Relaxed surfaces of Se6Nb8Ta8InS (P4mm)

Miller indices refer to the conventional cell with roughly a = 6.8 Å, c = 9.9 Å. A slab's termination, or an adsorbate's site, needn't be the most stable one. Unless it was free, the lattice is the bulk crystal's, which may come from another functional.

A (001) slab (1 In, 8 Nb, 1 S, 6 Se and 8 Ta atoms), relaxed in RPBE with the first 12 atoms held:
24
Lattice="6.8148 0 0 0 6.8148 0 0 0 22.7038" pbc="T T F"
In 0 0 6.203
Se 3.407 0 6.733
Se 0 3.407 6.733
S 3.407 3.407 6.909
Nb 1.73 1.73 7.897
Nb 5.084 1.73 7.897
Nb 1.73 5.084 7.897
Nb 5.084 5.084 7.897
Ta 0 0 9.523
Ta 3.407 0 9.571
Ta 0 3.407 9.571
Ta 3.407 3.407 9.564
Ta 1.699 1.699 11.123
Ta 5.116 1.699 11.123
Ta 1.699 5.116 11.123
Ta 5.116 5.116 11.123
Nb 0 0 12.767
Nb 3.407 0 12.781
Nb 0 3.407 12.781
Nb 3.407 3.407 12.799
Se 1.707 1.707 13.999
Se 5.107 1.707 13.999
Se 1.707 5.107 13.999
Se 5.107 5.107 13.999

A (001) slab with H added as an adsorbate (1 H, 1 In, 8 Nb, 1 S, 6 Se and 8 Ta atoms), relaxed in RPBE with the first 12 atoms held:
25
Lattice="6.8148 0 0 0 6.8148 0 0 0 22.7038" pbc="T T F"
Se 1.707 1.707 6.204
Se 5.107 1.707 6.204
Se 1.707 5.107 6.204
Se 5.107 5.107 6.204
Nb 0 0 7.437
Nb 3.407 0 7.422
Nb 0 3.407 7.422
Nb 3.407 3.407 7.405
Ta 1.699 1.699 9.081
Ta 5.116 1.699 9.081
Ta 1.699 5.116 9.081
Ta 5.116 5.116 9.081
Ta 3.407 0 10.633
Ta 0 3.407 10.633
Ta 3.407 3.407 10.618
Ta 0 0 10.69
Nb 1.753 1.753 12.29
Nb 5.062 1.752 12.288
Nb 1.752 5.062 12.288
Nb 5.063 5.063 12.287
S 3.409 3.409 13.303
Se 6.814 3.407 13.482
Se 3.407 6.814 13.482
In 6.814 6.814 13.919
H 6.813 6.813 15.658

A (001) slab with H added as an adsorbate (1 H, 1 In, 8 Nb, 1 S, 6 Se and 8 Ta atoms), relaxed in RPBE with the first 12 atoms held:
25
Lattice="6.8148 0 0 0 6.8148 0 0 0 22.7038" pbc="T T F"
Se 1.707 1.707 6.204
Se 5.107 1.707 6.204
Se 1.707 5.107 6.204
Se 5.107 5.107 6.204
Nb 0 0 7.437
Nb 3.407 0 7.422
Nb 0 3.407 7.422
Nb 3.407 3.407 7.405
Ta 1.699 1.699 9.081
Ta 5.116 1.699 9.081
Ta 1.699 5.116 9.081
Ta 5.116 5.116 9.081
Ta 3.409 0 10.628
Ta 0 3.406 10.628
Ta 3.409 3.406 10.641
Ta 0.005 6.81 10.695
Nb 5.087 1.727 12.294
Nb 1.739 1.754 12.308
Nb 5.06 5.076 12.308
Nb 1.714 5.101 12.381
S 3.409 3.405 13.303
Se 3.393 0.031 13.446
Se 6.783 3.422 13.446
In 6.779 0.036 14.038
H 1.373 5.442 14.238

A (001) slab with H added as an adsorbate (1 H, 1 In, 8 Nb, 1 S, 6 Se and 8 Ta atoms), relaxed in RPBE with the first 12 atoms held:
25
Lattice="6.8148 0 0 0 6.8148 0 0 0 22.7038" pbc="T T F"
In 0 0 6.203
Se 3.407 0 6.733
Se 0 3.407 6.733
S 3.407 3.407 6.909
Nb 1.73 1.73 7.897
Nb 5.084 1.73 7.897
Nb 1.73 5.084 7.897
Nb 5.084 5.084 7.897
Ta 0 0 9.523
Ta 3.407 0 9.571
Ta 0 3.407 9.571
Ta 3.407 3.407 9.564
Ta 1.701 1.631 11.126
Ta 5.117 1.702 11.14
Ta 5.117 5.113 11.14
Ta 1.701 5.184 11.126
H 1.734 3.407 11.818
Nb 3.418 0 12.809
Nb 6.81 0 12.788
Nb 3.421 3.407 12.844
Nb 6.809 3.407 12.81
Se 5.111 1.709 14.029
Se 5.111 5.106 14.029
Se 1.713 1.684 14.051
Se 1.713 5.131 14.051

A (001) slab (1 In, 8 Nb, 1 S, 6 Se and 8 Ta atoms), relaxed in RPBE with the first 12 atoms held:
24
Lattice="6.8148 0 0 0 6.8148 0 0 0 22.7038" pbc="T T F"
Se 1.707 1.707 6.204
Se 5.107 1.707 6.204
Se 1.707 5.107 6.204
Se 5.107 5.107 6.204
Nb 0 0 7.437
Nb 3.407 0 7.422
Nb 0 3.407 7.422
Nb 3.407 3.407 7.405
Ta 1.699 1.699 9.081
Ta 5.116 1.699 9.081
Ta 1.699 5.116 9.081
Ta 5.116 5.116 9.081
Ta 3.407 0 10.634
Ta 0 3.407 10.634
Ta 3.407 3.407 10.642
Ta 0 0 10.681
Nb 1.729 1.729 12.31
Nb 5.085 1.729 12.31
Nb 1.729 5.085 12.31
Nb 5.085 5.085 12.31
S 3.407 3.407 13.292
Se 3.407 0 13.476
Se 0 3.407 13.476
In 0 0 13.986
